Relaxed structures from a DFT study of one CH4 molecule in densified amorphous SiO2

They can include metastable forms, forms that only their symmetry keeps from distorting, and reference structures, such as a clean host or a free molecule. Many lattices were held, and may come from another functional. Learned potentials proposed many of the starting structures, and made any amorphous part.

A cell of the film with one added CH4 (1 C, 4 H, 80 O and 40 Si atoms), relaxed in r2SCAN+rVV10:
125
Lattice="11.6422 0.1301 0.0149 0.13 11.452 -0.1312 0.0149 -0.1336 11.8548" pbc="T T T"
O 7.149 8.759 -0.039
O 8.418 1.84 0.094
Si 2.76 4.338 0.07
O 10.116 4.682 0.059
Si 9.225 6.035 0.224
O 0.292 7.191 0.271
Si 2.801 1.512 0.381
Si 11.331 3.655 0.361
O 7.655 5.714 0.432
O 10.339 11.436 0.563
O 4.065 0.561 0.693
O 3.144 5.748 0.781
Si 5.687 11.482 0.841
O 3.207 3.007 0.901
Si 3.616 7.282 1.035
Si 6.725 4.54 1.077
O 1.518 0.965 1.188
O 5.228 7.421 1.161
Si 6.34 8.582 1.384
Si 7.86 1.92 1.61
O 9.714 6.822 1.563
O 5.643 10.05 1.633
O 6.465 1.111 1.765
Si 11.304 7.088 1.773
O 7.689 3.492 1.856
O 11.271 3.323 1.95
Si 10.125 11.525 2.154
O 5.724 4.907 2.31
O 0.341 5.643 2.391
O 2.986 7.861 2.415
O 2.324 10.389 2.497
Si 1.347 0.293 2.631
O 9.023 1.349 2.577
O 7.226 8.129 2.659
O 9.397 10.255 2.83
O 11.526 8.241 2.864
O 11.446 0.117 2.966
Si 11.421 4.446 3.124
Si 2.802 9.14 3.395
O 1.84 1.337 3.765
Si 5.901 4.415 3.861
O 10.009 4.678 3.86
O 5.787 2.808 4.125
O 0.972 3.851 4.092
O 4.162 9.602 4.141
Si 7.638 7.976 4.22
O 7.367 4.813 4.386
Si 0.176 8.274 4.446
O 8.84 6.911 4.464
O 1.695 8.828 4.537
Si 9.398 10.212 4.464
O 11.015 2.134 4.672
Si 0.958 2.353 4.672
O 4.715 5.12 4.688
Si 8.845 5.311 4.774
O 8.08 9.396 4.853
O 5.424 0.324 4.977
O 10.726 9.459 5.007
O 6.41 7.537 5.149
O 9.163 0.261 5.176
O 0.107 6.914 5.345
Si 5.462 1.891 5.413
Si 4.557 10.597 5.356
O 2.321 5.553 5.699
Si 10.228 1.299 5.798
Si 3.885 5.767 5.893
O 4.033 2.317 6.036
O 4.049 7.384 5.978
O 3.24 11.331 5.977
O 1.535 2.226 6.158
O 9.083 4.885 6.324
Si 5.477 8.043 6.359
O 11.389 0.46 6.538
Si 1.069 6.219 6.463
O 5.317 9.651 6.455
Si 2.845 1.406 6.636
O 6.461 2.108 6.652
O 9.501 2.316 6.8
H 9.466 8.017 6.816
O 0.379 4.983 7.229
O 4.423 5.218 7.338
Si 9.153 3.747 7.478
O 1.53 7.288 7.59
O 0.59 9.68 7.7
H 8.379 7.04 7.844
O 5.949 7.337 7.761
C 9.348 7.535 7.786
Si 11.384 11.16 7.819
H 10.13 6.784 7.906
O 9.779 10.777 7.863
O 2.738 1.329 8.23
Si 6.78 2.251 8.23
O 7.78 3.52 8.293
Si 5.062 6.172 8.497
O 7.438 0.831 8.638
H 9.418 8.273 8.577
Si 1.244 8.526 8.586
O 10.196 4.089 8.656
Si 0.103 4.401 8.713
Si 8.622 11.15 8.945
O 0.323 0.54 9.056
O 1.008 3.122 9.091
Si 1.547 1.603 9.294
O 5.567 2.623 9.265
O 2.612 9.089 9.268
O 3.921 6.891 9.384
O 5.856 5.224 9.532
O 7.768 9.851 9.452
O 0.294 5.574 9.816
O 0.177 8.147 9.755
Si 3.768 8.327 10.109
O 5.201 9.09 10.075
O 9.502 0.289 10.166
Si 5.244 3.891 10.244
O 3.64 4.093 10.525
Si 11.347 6.996 10.621
Si 6.648 9.617 10.605
O 2.306 1.405 10.707
O 9.721 6.821 10.81
O 6.412 11.082 11.263
O 11.006 2.155 11.4
Si 9.834 1.036 11.507
O 3.227 8.085 11.62
O 5.95 3.72 11.699
O 1.155 4.006 11.791

A cell of the film with one added CH4 (1 C, 4 H, 80 O and 40 Si atoms), relaxed in r2SCAN+rVV10:
125
Lattice="11.6234 0.0906 0.259 0.0904 11.5433 0.0613 0.2577 0.0602 11.6599" pbc="T T T"
Si 0.651 8.579 0.146
O 5.468 3.915 0.701
O 4.155 6.888 0.776
O 8.409 1.263 1.133
O 1.074 3.186 1.061
O 9.669 5.801 1.063
Si 3.624 0.409 1.284
O 6.88 9.201 1.292
O 0.481 7.623 1.424
O 4.856 1.454 1.466
Si 4.879 3.017 1.919
O 4.088 10.51 1.935
O 2.321 1.018 2.034
O 9.658 3.344 2.248
Si 1.932 2.574 2.292
O 3.345 3.397 2.321
Si 9.277 4.931 2.373
Si 4.149 6.811 2.408
Si 9.144 1.829 2.462
O 9.11 9.826 2.541
O 7.684 5.064 2.573
O 10.309 0.699 2.744
O 2.592 6.451 2.724
Si 7.481 9.659 2.723
Si 1.364 7.511 2.777
O 1.988 9 2.883
O 5.23 5.822 3.073
O 4.447 8.262 3.095
Si 3.481 9.562 3.074
O 5.801 3.321 3.218
O 6.915 11.062 3.389
Si 6.415 4.801 3.527
Si 10.037 10.786 3.475
O 10.034 5.549 3.648
O 8.095 1.793 3.724
O 1.082 2.633 3.655
O 7.092 8.509 3.802
O 0.429 7.042 3.974
O 11.31 10.061 4.117
O 3.373 10.473 4.387
Si 7.647 0.404 4.457
H 1.712 4.716 4.603
Si 10.75 6.411 4.801
O 9.105 11.12 4.76
O 0.779 0.366 5.032
H 3.415 4.876 5.04
O 6.951 4.934 5.044
Si 0.886 1.969 5.125
C 2.4 5.146 5.325
H 2.288 6.222 5.325
Si 6.486 8.648 5.291
Si 0.253 10.437 5.312
O 9.822 7.608 5.369
O 5.51 9.89 5.576
Si 4.18 10.776 5.735
O 4.349 0.808 5.795
O 5.748 7.291 5.763
O 1.237 9.26 5.798
O 7.022 0.507 5.926
O 11.079 5.404 6.022
O 2.158 2.276 6.052
O 11.206 2.727 6.064
H 2.18 4.772 6.325
O 7.73 8.884 6.29
O 3.341 7.88 6.417
O 4.524 3.29 6.497
O 8.943 3.92 6.499
Si 7.68 4.931 6.497
Si 3.61 1.965 6.642
Si 10.546 4.044 6.73
Si 8.881 7.818 6.666
O 10.807 10.663 6.754
Si 2.343 9.024 6.93
O 8.241 6.375 7.012
Si 4.723 7.312 7.021
O 3.254 10.368 7.015
Si 7.143 0.194 7.518
O 4.383 5.824 7.472
Si 4.985 4.352 7.626
O 6.585 4.48 7.579
O 9.645 8.554 7.889
Si 9.961 10.157 8.015
O 6.897 1.679 8.138
O 8.639 11.091 8.05
O 3.443 1.516 8.202
O 5.328 8.226 8.216
O 6.073 10.766 8.187
O 10.912 4.137 8.307
O 1.72 8.554 8.335
O 0.908 6.018 8.65
O 4.366 3.789 9.002
Si 5.533 9.556 9.133
Si 1.634 7.288 9.341
O 10.839 10.312 9.346
Si 3.899 2.328 9.528
Si 11.391 5.1 9.517
Si 6.755 2.048 9.707
O 4.069 9.952 9.712
O 3.127 7.033 9.945
O 1.503 11.095 10.027
O 6.987 3.593 10.061
O 10.087 5.865 10.12
O 5.238 1.662 10.172
O 6.612 9.239 10.324
O 7.917 1.21 10.39
O 0.512 4.147 10.415
O 5.317 5.682 10.45
O 0.634 7.679 10.54
O 2.683 2.587 10.553
Si 11.539 10.963 10.637
Si 2.894 10.496 10.677
O 10.536 0.711 10.987
Si 6.438 4.702 11.089
Si 3.91 6.173 11.085
Si 1.829 3.773 11.27
O 8.773 7.911 11.286
O 3.478 0.171 11.419
Si 8.957 0.556 11.399
O 7.728 5.575 11.431
Si 9.149 6.327 11.367
O 8.715 10.523 11.387
O 2.844 5.018 11.484
Si 7.792 9.201 11.452
O 2.411 9.276 11.656
O 11.502 9.972 11.946

A cell of the film with one added CH4 (1 C, 4 H, 80 O and 40 Si atoms), relaxed in r2SCAN+rVV10:
125
Lattice="11.6234 0.0906 0.259 0.0904 11.5433 0.0613 0.2577 0.0602 11.6599" pbc="T T T"
Si 0.68 8.498 0.199
O 11.225 9.795 0.361
O 5.484 3.907 0.688
O 4.122 6.863 0.791
O 1.088 3.163 1.001
O 9.683 5.799 1.062
O 8.359 1.256 1.17
Si 3.625 0.409 1.303
O 6.859 9.182 1.316
O 4.86 1.453 1.46
O 0.536 7.507 1.456
Si 4.889 3.018 1.907
O 4.095 10.518 1.964
O 2.33 1.032 2.057
O 9.66 3.336 2.25
Si 1.938 2.597 2.258
O 3.354 3.414 2.29
Si 9.304 4.928 2.375
Si 4.167 6.796 2.423
Si 9.123 1.831 2.48
O 7.714 5.062 2.585
O 9.112 9.827 2.556
Si 7.481 9.657 2.734
O 10.292 0.706 2.755
O 2.64 6.403 2.826
Si 1.409 7.461 2.823
O 1.997 8.965 2.881
O 5.268 5.822 3.058
O 4.464 8.258 3.085
Si 3.481 9.545 3.079
O 5.813 3.318 3.205
O 6.916 11.064 3.394
Si 6.434 4.795 3.521
Si 10.034 10.795 3.492
O 1.061 2.703 3.599
O 10.088 5.551 3.631
O 8.089 1.797 3.756
O 7.1 8.511 3.817
O 0.487 7.038 4.044
O 11.328 10.121 4.147
O 3.346 10.44 4.4
Si 7.639 0.4 4.474
Si 10.768 6.43 4.795
O 9.097 11.117 4.777
O 6.942 4.949 5.041
O 0.804 0.444 5.062
Si 0.894 2.056 5.077
O 9.805 7.624 5.314
Si 6.481 8.66 5.298
Si 0.257 10.518 5.343
O 5.509 9.907 5.568
O 4.309 0.824 5.728
Si 4.171 10.782 5.726
O 5.73 7.305 5.753
O 1.217 9.325 5.828
O 7.006 0.486 5.942
O 2.204 2.445 5.929
O 11.207 2.807 6.005
O 11.102 5.449 6.03
O 7.722 8.893 6.302
O 4.565 3.334 6.421
O 3.285 7.86 6.36
O 8.936 3.943 6.46
Si 7.68 4.961 6.484
Si 3.622 2.029 6.552
Si 8.896 7.838 6.635
Si 10.532 4.094 6.707
O 10.816 10.743 6.796
Si 2.338 9.03 6.923
O 8.264 6.395 6.993
Si 4.674 7.315 6.982
O 3.281 10.356 7.024
O 4.327 5.82 7.407
Si 7.137 0.169 7.534
Si 4.989 4.377 7.583
O 6.586 4.536 7.578
O 9.694 8.562 7.84
H 0.849 2.357 7.879
H 0.887 0.597 8.032
Si 9.976 10.164 8.034
O 3.458 1.561 8.109
O 6.914 1.663 8.139
O 8.63 11.064 8.074
O 5.264 8.226 8.19
O 6.061 10.75 8.212
C 0.367 1.503 8.336
H 10.943 1.555 8.298
O 10.841 4.22 8.289
O 1.74 8.558 8.34
O 0.92 6.03 8.629
O 4.379 3.801 8.957
Si 5.5 9.531 9.137
Si 1.658 7.285 9.335
H 0.439 1.63 9.411
O 10.805 10.266 9.405
Si 3.904 2.336 9.461
Si 11.384 5.138 9.5
Si 6.756 2.038 9.704
O 4.049 9.926 9.747
O 3.153 7.028 9.931
O 6.979 3.588 10.04
O 5.224 1.654 10.132
O 10.101 5.914 10.127
O 1.474 10.977 10.134
O 6.573 9.185 10.33
O 7.928 1.226 10.408
O 0.51 4.156 10.376
O 2.678 2.579 10.478
O 5.333 5.688 10.453
O 0.676 7.642 10.559
Si 2.891 10.438 10.749
Si 11.504 10.866 10.726
O 10.518 0.615 11.115
Si 6.45 4.695 11.077
Si 3.917 6.163 11.079
Si 1.833 3.763 11.213
O 8.749 7.906 11.306
O 3.464 0.148 11.447
Si 8.92 0.534 11.445
O 2.854 4.997 11.444
O 7.748 5.55 11.427
Si 9.153 6.33 11.375
O 8.641 10.514 11.399
Si 7.747 9.178 11.466
O 2.437 9.214 11.737

A cell of the film with one added CH4 (1 C, 4 H, 80 O and 40 Si atoms), relaxed in r2SCAN+rVV10:
125
Lattice="11.6234 0.0906 0.259 0.0904 11.5433 0.0613 0.2577 0.0602 11.6599" pbc="T T T"
O 2.202 9.239 0.097
Si 0.726 8.534 0.227
O 11.267 9.821 0.307
O 5.406 3.939 0.41
O 4.234 7.033 0.772
O 9.894 5.739 0.938
O 8.43 1.203 1.124
Si 3.668 0.539 1.306
O 1.214 3.478 1.289
O 6.914 9.117 1.282
O 4.943 1.546 1.437
O 0.582 7.631 1.55
Si 5.041 3.14 1.77
O 4.089 10.656 2.014
O 2.406 1.221 2.059
O 9.638 3.321 2.222
Si 9.492 4.957 2.302
Si 9.196 1.774 2.431
Si 2.125 2.773 2.447
O 3.585 3.527 2.414
Si 4.261 6.962 2.404
O 7.969 5.443 2.518
O 9.127 9.754 2.481
O 10.366 0.625 2.667
Si 7.503 9.591 2.716
O 6.22 3.58 2.778
O 2.744 6.53 2.82
Si 1.475 7.548 2.907
O 5.406 5.997 2.991
O 2.058 9.057 3.005
O 4.528 8.411 3.11
Si 3.527 9.689 3.158
Si 6.661 5.043 3.353
Si 10.084 10.708 3.393
O 6.959 11.006 3.382
O 10.378 5.465 3.544
O 8.219 1.683 3.733
O 7.096 8.485 3.834
O 1.392 2.771 3.891
O 0.582 7.03 4.13
O 11.32 9.947 4.073
H 5.618 1.674 4.414
Si 7.729 0.301 4.458
O 3.425 10.607 4.476
O 9.184 11.011 4.706
O 0.65 0.373 4.819
H 6.883 2.837 4.837
Si 10.871 6.336 4.809
H 5.166 3.296 4.895
O 7.16 5.106 4.897
C 5.888 2.506 5.071
Si 0.822 1.935 5.175
O 9.777 7.423 5.321
Si 6.47 8.636 5.32
Si 0.222 10.432 5.253
O 5.494 9.88 5.65
O 5.703 7.279 5.776
O 1.236 9.302 5.775
Si 4.165 10.768 5.892
O 7.144 0.293 5.952
O 11.073 2.701 5.962
H 5.861 2.19 6.094
O 11.146 5.338 6.053
O 4.197 0.784 6.183
O 7.747 8.836 6.289
O 1.823 1.966 6.431
Si 7.631 4.956 6.449
O 3.256 7.798 6.355
O 8.911 3.963 6.594
Si 8.885 7.744 6.64
O 3.923 3.372 6.739
Si 10.532 4.008 6.758
O 10.834 10.686 6.754
Si 2.283 8.945 6.922
Si 3.318 1.889 6.976
Si 4.651 7.306 7.013
O 8.154 6.367 7.093
O 3.241 10.236 7.12
O 6.371 4.395 7.286
O 4.28 5.854 7.553
Si 7.302 11.632 7.619
Si 4.802 4.357 7.667
O 9.738 8.488 7.801
Si 10.031 10.087 8.009
O 6.968 1.605 8.105
O 8.689 10.985 8.136
O 5.254 8.239 8.189
O 6.111 10.719 8.247
O 11.021 4.045 8.315
O 1.633 8.472 8.312
O 3.319 1.529 8.559
O 1.038 5.93 8.71
O 4.448 3.814 9.149
Si 5.536 9.506 9.165
Si 1.687 7.254 9.375
O 10.905 10.206 9.351
Si 11.503 5.013 9.535
Si 6.866 2.102 9.643
Si 3.989 2.376 9.765
O 7.046 3.695 9.834
O 4.116 9.949 9.804
O 3.219 7.15 9.922
O 10.182 5.826 10.046
O 1.536 11.039 10.075
O 5.393 1.688 10.222
O 6.628 9.102 10.317
O 8.084 1.369 10.354
O 5.436 5.877 10.392
O 0.627 4.105 10.486
O 0.744 7.598 10.636
Si 11.575 10.87 10.656
Si 2.936 10.503 10.751
O 2.893 2.703 10.904
Si 6.508 4.774 10.916
O 10.575 0.617 10.996
Si 4.02 6.318 11.07
Si 9.267 6.29 11.312
O 8.853 7.876 11.269
O 8.637 10.53 11.315
Si 8.984 0.537 11.369
Si 1.938 3.916 11.431
O 7.85 5.512 11.388
Si 7.819 9.138 11.435
O 3.502 0.219 11.457
O 2.913 5.206 11.495

A cell of the film with one added CH4 (1 C, 4 H, 80 O and 40 Si atoms), relaxed in r2SCAN+rVV10:
125
Lattice="11.6234 0.0906 0.259 0.0904 11.5433 0.0613 0.2577 0.0602 11.6599" pbc="T T T"
Si 0.545 8.55 0.068
O 5.373 3.945 0.553
O 4.027 6.893 0.669
O 0.974 3.229 0.88
O 9.574 5.795 0.876
O 8.205 1.247 1.11
Si 3.495 0.462 1.164
O 6.732 9.176 1.212
O 4.739 1.498 1.32
O 0.419 7.555 1.322
Si 4.781 3.061 1.774
O 3.975 10.568 1.813
O 2.214 1.089 1.937
Si 1.831 2.656 2.13
O 9.508 3.353 2.127
O 3.25 3.467 2.161
Si 9.188 4.957 2.208
Si 4.055 6.841 2.301
Si 8.986 1.85 2.396
O 7.604 5.134 2.444
O 8.987 9.847 2.457
Si 7.355 9.668 2.626
O 10.161 0.733 2.674
O 2.521 6.462 2.7
Si 1.293 7.524 2.686
O 1.881 9.029 2.729
O 5.151 5.868 2.949
O 4.347 8.309 2.95
Si 3.369 9.599 2.934
O 5.719 3.365 3.062
O 6.79 11.08 3.282
Si 6.331 4.845 3.387
O 10.018 5.589 3.427
Si 9.901 10.816 3.4
O 0.966 2.758 3.478
O 7.96 1.819 3.678
O 6.971 8.525 3.709
O 0.357 7.134 3.904
O 11.194 10.148 4.061
O 3.235 10.484 4.26
Si 7.503 0.413 4.373
Si 10.648 6.478 4.607
O 8.957 11.125 4.684
O 0.688 0.486 4.927
Si 0.781 2.097 4.946
O 6.848 4.987 4.907
O 9.623 7.62 5.119
Si 6.351 8.68 5.188
O 5.385 9.936 5.447
Si 11.757 10.66 5.504
O 4.176 0.865 5.598
O 5.587 7.335 5.645
Si 4.052 10.821 5.593
O 1.085 9.371 5.731
O 6.864 0.5 5.837
O 2.055 2.48 5.845
O 11.01 5.5 5.83
O 11.095 2.851 5.857
O 7.595 8.904 6.189
O 4.435 3.356 6.3
O 8.855 4.012 6.332
O 3.139 7.881 6.269
Si 3.482 2.058 6.434
Si 7.573 4.992 6.358
Si 10.458 4.163 6.544
Si 8.779 7.849 6.48
O 10.709 10.832 6.715
Si 2.217 9.079 6.816
O 8.137 6.426 6.886
Si 4.535 7.341 6.878
O 3.166 10.397 6.889
O 4.214 5.84 7.299
Si 6.991 0.14 7.42
O 6.474 4.537 7.437
H 9.607 1.967 7.486
Si 4.874 4.395 7.458
O 9.657 8.553 7.64
Si 9.857 10.155 7.9
O 8.432 10.922 7.93
O 3.289 1.587 7.984
O 6.83 1.627 8.056
O 10.864 4.331 8.092
O 5.113 8.253 8.092
O 5.878 10.775 8.09
O 1.637 8.649 8.254
C 9.976 1.822 8.498
H 11.067 1.798 8.507
O 0.873 6.106 8.503
O 4.261 3.819 8.831
H 9.576 0.892 8.853
Si 5.334 9.566 9.033
H 9.621 2.617 9.15
Si 1.575 7.362 9.231
Si 3.746 2.366 9.328
Si 11.32 5.223 9.345
O 10.638 10.276 9.301
Si 6.593 2.009 9.608
O 3.884 9.996 9.618
O 3.065 7.106 9.834
O 6.842 3.563 9.907
O 10.002 5.972 9.94
O 5.048 1.659 9.995
O 1.296 11.097 9.977
O 0.389 4.227 10.245
O 6.41 9.231 10.23
O 2.519 2.626 10.335
O 5.228 5.714 10.315
O 7.664 1.156 10.408
O 0.558 7.681 10.436
Si 2.715 10.531 10.595
Si 11.34 10.916 10.606
Si 6.336 4.7 10.924
O 10.346 0.641 11.041
Si 3.821 6.202 10.955
Si 1.706 3.819 11.083
O 7.658 5.527 11.239
Si 9.041 6.342 11.196
O 8.589 7.905 11.155
O 3.294 0.222 11.316
O 2.746 5.041 11.303
O 8.531 10.492 11.32
Si 8.749 0.522 11.389
Si 7.599 9.181 11.353
O 2.279 9.303 11.583
O 11.342 9.897 11.892

A cell of the film with one added CH4 (1 C, 4 H, 80 O and 40 Si atoms), relaxed in r2SCAN+rVV10:
125
Lattice="11.6575 -0.2439 0.1905 -0.2482 11.7845 -0.1265 0.1936 -0.1264 11.6049" pbc="T T T"
O 1.233 5.702 0.183
O 7.472 7.854 0.17
O 2.845 9.882 0.228
Si 7.084 6.268 0.279
Si 1.686 10.982 0.267
O 4.494 2.825 0.386
Si 10.805 9.193 0.403
O 5.336 9.268 0.612
O 5.641 0.553 0.823
O 3.495 7.471 0.761
O 8.138 5.227 0.93
Si 4.22 6.053 0.937
O -0.059 8.207 0.919
Si 9.716 4.942 1
Si 3.842 8.998 1.114
O 10.182 3.405 1.282
O 5.794 6.188 1.279
O 9.887 9.893 1.544
Si 5.059 1.878 1.564
Si 1.609 5.386 1.735
O 1.462 11.308 1.814
O 0.013 1.511 2.04
O 3.218 5.266 1.955
O 1.021 3.923 2.066
O 10.221 5.952 2.168
Si 11.304 2.841 2.322
O 6.249 2.61 2.394
Si 11.273 7.147 2.472
H 8.112 7.908 2.549
O 3.877 1.558 2.629
O 0.97 6.568 2.671
O 3.699 9.245 2.715
Si 0.779 0.374 2.925
Si 10.069 9.805 3.167
H 7.398 6.487 3.336
C 7.614 7.549 3.45
O 10.653 8.29 3.472
H 6.692 8.114 3.581
O 11.145 10.903 3.683
O 10.657 3.114 3.75
Si 6.496 3.326 3.828
O 5.581 4.652 3.884
O 8.689 10.276 3.873
O 8.075 3.647 4.019
O 4.447 7.084 4.001
O 1.756 0.935 4.077
Si 3.289 1.442 4.143
Si 3.618 8.476 4.138
H 8.262 7.69 4.311
O 8.98 1.181 4.362
O 2.051 8.186 4.503
Si 9.322 2.753 4.551
Si 4.937 5.787 4.844
Si 8.235 11.528 4.81
O 3.215 2.843 4.924
O 6.864 -0.191 5.018
O 4.285 0.487 5.01
O 6.116 2.35 5.067
O 4.318 9.367 5.31
O 0.954 4.066 5.508
Si 5.763 0.86 5.588
O 3.579 5.243 5.556
Si 2.563 3.998 5.831
O 6.146 6.229 5.838
Si 1.213 8.065 5.884
O 9.817 3.153 6.029
O 11.304 7.353 6.029
O 8.864 6.149 6.205
O 8.917 11.317 6.249
Si 11.268 3.602 6.635
O 1.456 9.521 6.58
Si 7.37 6.169 6.888
Si 10.29 6.435 6.944
O 1.916 6.973 6.869
Si 4.791 9.323 6.856
O 6.383 9.565 7.046
O 5.81 0.86 7.21
O 11.005 5.042 7.299
O 2.618 3.723 7.426
O 4.384 7.856 7.442
O 11.552 2.438 7.693
O 7.092 4.873 7.814
O 7.452 7.443 7.85
O 4.196 10.537 7.758
Si 9.094 11.372 7.841
Si 2.988 7.289 8.059
Si 1.413 9.669 8.201
Si 7.263 8.965 8.276
O 10.884 -0.042 8.351
O 9.975 7.106 8.395
O 8.576 9.928 8.414
Si 5.08 0.143 8.468
O 8.472 0.832 8.572
O 1.75 11.116 8.704
O 3.184 5.894 8.838
O 11.547 9.097 8.754
Si 11.417 1.407 8.912
Si 2.469 4.415 8.869
O 2.407 8.565 8.881
O 3.855 1.081 8.953
Si 7.087 4.361 9.337
O 1.207 1.652 9.399
O 0.948 4.612 9.392
O 8.366 3.396 9.504
Si 10.879 7.853 9.491
Si 2.44 0.658 9.596
O 5.781 3.45 9.662
O 6.487 8.87 9.698
O 6.031 -0.081 9.772
Si 8.755 1.867 9.808
O 0.398 7.112 9.817
O 3.16 3.413 9.929
O 10.354 1.868 10.052
O 7.095 5.617 10.36
Si 0.433 5.661 10.51
Si 4.549 3.63 10.695
O 10.112 8.473 10.786
O 7.887 1.335 11.066
O 4.451 5.169 11.137
Si 6.841 0.101 11.188
O 2.618 0.369 11.179
O 10.562 5.163 11.165
O 0.472 10.323 11.248
Si 6.828 9.039 11.277
O 7.46 10.538 11.386

A cell of the film with one added CH4 (1 C, 4 H, 80 O and 40 Si atoms), relaxed in r2SCAN+rVV10:
125
Lattice="11.6575 -0.2439 0.1905 -0.2482 11.7845 -0.1265 0.1936 -0.1264 11.6049" pbc="T T T"
O 1.231 5.683 0.223
O 7.498 7.862 0.245
O 2.876 9.88 0.192
Si 7.117 6.268 0.316
Si 1.691 10.954 0.263
O 4.47 2.823 0.358
Si 10.795 9.178 0.398
O 5.363 9.276 0.673
O 5.6 0.548 0.771
H 9.329 0.513 0.795
O 3.519 7.48 0.754
O -0.06 8.207 0.924
Si 9.754 4.976 1.046
O 8.168 5.227 0.977
Si 4.244 6.064 0.954
Si 3.851 9.007 1.118
O 10.286 3.464 1.322
O 5.818 6.183 1.304
Si 5.034 1.873 1.529
O 9.846 9.85 1.525
C 8.87 0.769 1.746
H 8.501 1.79 1.715
Si 1.627 5.427 1.784
O 1.486 11.209 1.829
O 0.252 1.546 1.881
H 8.049 0.083 1.953
O 3.238 5.294 1.98
O 1.036 3.999 2.222
O 10.23 5.984 2.229
O 6.227 2.611 2.346
Si 11.389 2.817 2.33
H 9.612 0.664 2.526
Si 11.283 7.185 2.5
O 3.863 1.562 2.608
O 0.997 6.636 2.689
O 3.684 9.254 2.714
Si 0.822 0.376 2.868
Si 10.041 9.83 3.147
O 10.649 8.333 3.486
O 11.073 11.004 3.591
O 10.685 2.777 3.752
Si 6.529 3.288 3.788
O 8.126 3.542 3.946
O 5.654 4.638 3.884
O 4.502 7.082 3.944
O 8.652 10.232 3.877
O 1.76 0.914 4.061
Si 3.287 1.439 4.13
Si 3.659 8.463 4.127
O 2.103 8.163 4.526
Si 9.337 2.675 4.598
O 8.925 1.128 4.704
Si 4.991 5.793 4.804
O 3.222 2.832 4.932
Si 8.195 11.41 4.913
O 4.278 0.464 4.975
O 6.136 2.295 5.009
O 6.575 11.498 4.953
O 4.381 9.334 5.299
O 0.981 4.097 5.492
O 3.632 5.246 5.524
Si 5.748 0.83 5.573
Si 2.592 4.019 5.816
O 6.201 6.292 5.773
Si 1.243 8.061 5.891
O 9.847 3.299 5.986
O 11.334 7.353 6.025
O 8.895 6.154 6.198
O 8.898 11.026 6.304
Si 11.302 3.64 6.63
O 1.473 9.524 6.576
Si 7.394 6.219 6.857
Si 10.318 6.441 6.945
O 1.938 6.974 6.888
Si 4.782 9.335 6.863
O 5.745 0.892 7.194
O 6.348 9.634 7.155
O 11.064 5.068 7.327
O 2.62 3.774 7.419
O 4.395 7.869 7.465
O 11.537 2.431 7.658
O 4.098 10.564 7.677
O 7.042 4.959 7.807
O 7.489 7.505 7.795
Si 9.082 11.311 7.869
Si 2.998 7.308 8.083
Si 1.412 9.682 8.197
O 10.866 -0.051 8.347
Si 7.24 8.974 8.343
Si 4.999 0.145 8.424
O 8.454 0.836 8.446
O 9.985 7.097 8.397
O 8.538 9.939 8.576
O 11.546 9.086 8.736
O 1.7 11.134 8.714
O 3.799 1.094 8.948
Si 11.38 1.412 8.892
Si 2.463 4.443 8.872
O 3.185 5.919 8.872
O 2.412 8.592 8.89
Si 7.075 4.409 9.316
O 1.154 1.668 9.421
O 8.344 3.418 9.389
O 0.946 4.625 9.415
Si 10.891 7.845 9.489
Si 2.391 0.672 9.612
O 5.772 3.497 9.645
O 5.943 -0.156 9.716
Si 8.686 1.879 9.688
O 0.421 7.123 9.834
O 6.46 8.761 9.75
O 3.154 3.433 9.922
O 10.278 1.866 10
O 7.139 5.623 10.39
Si 0.443 5.675 10.54
Si 4.544 3.651 10.684
O 10.113 8.459 10.777
O 7.747 1.359 10.895
Si 6.766 0.086 11.109
O 2.587 0.366 11.19
O 4.464 5.18 11.155
O 10.567 5.21 11.199
Si 6.831 9.021 11.31
O 0.466 10.311 11.254
O 7.416 10.544 11.315
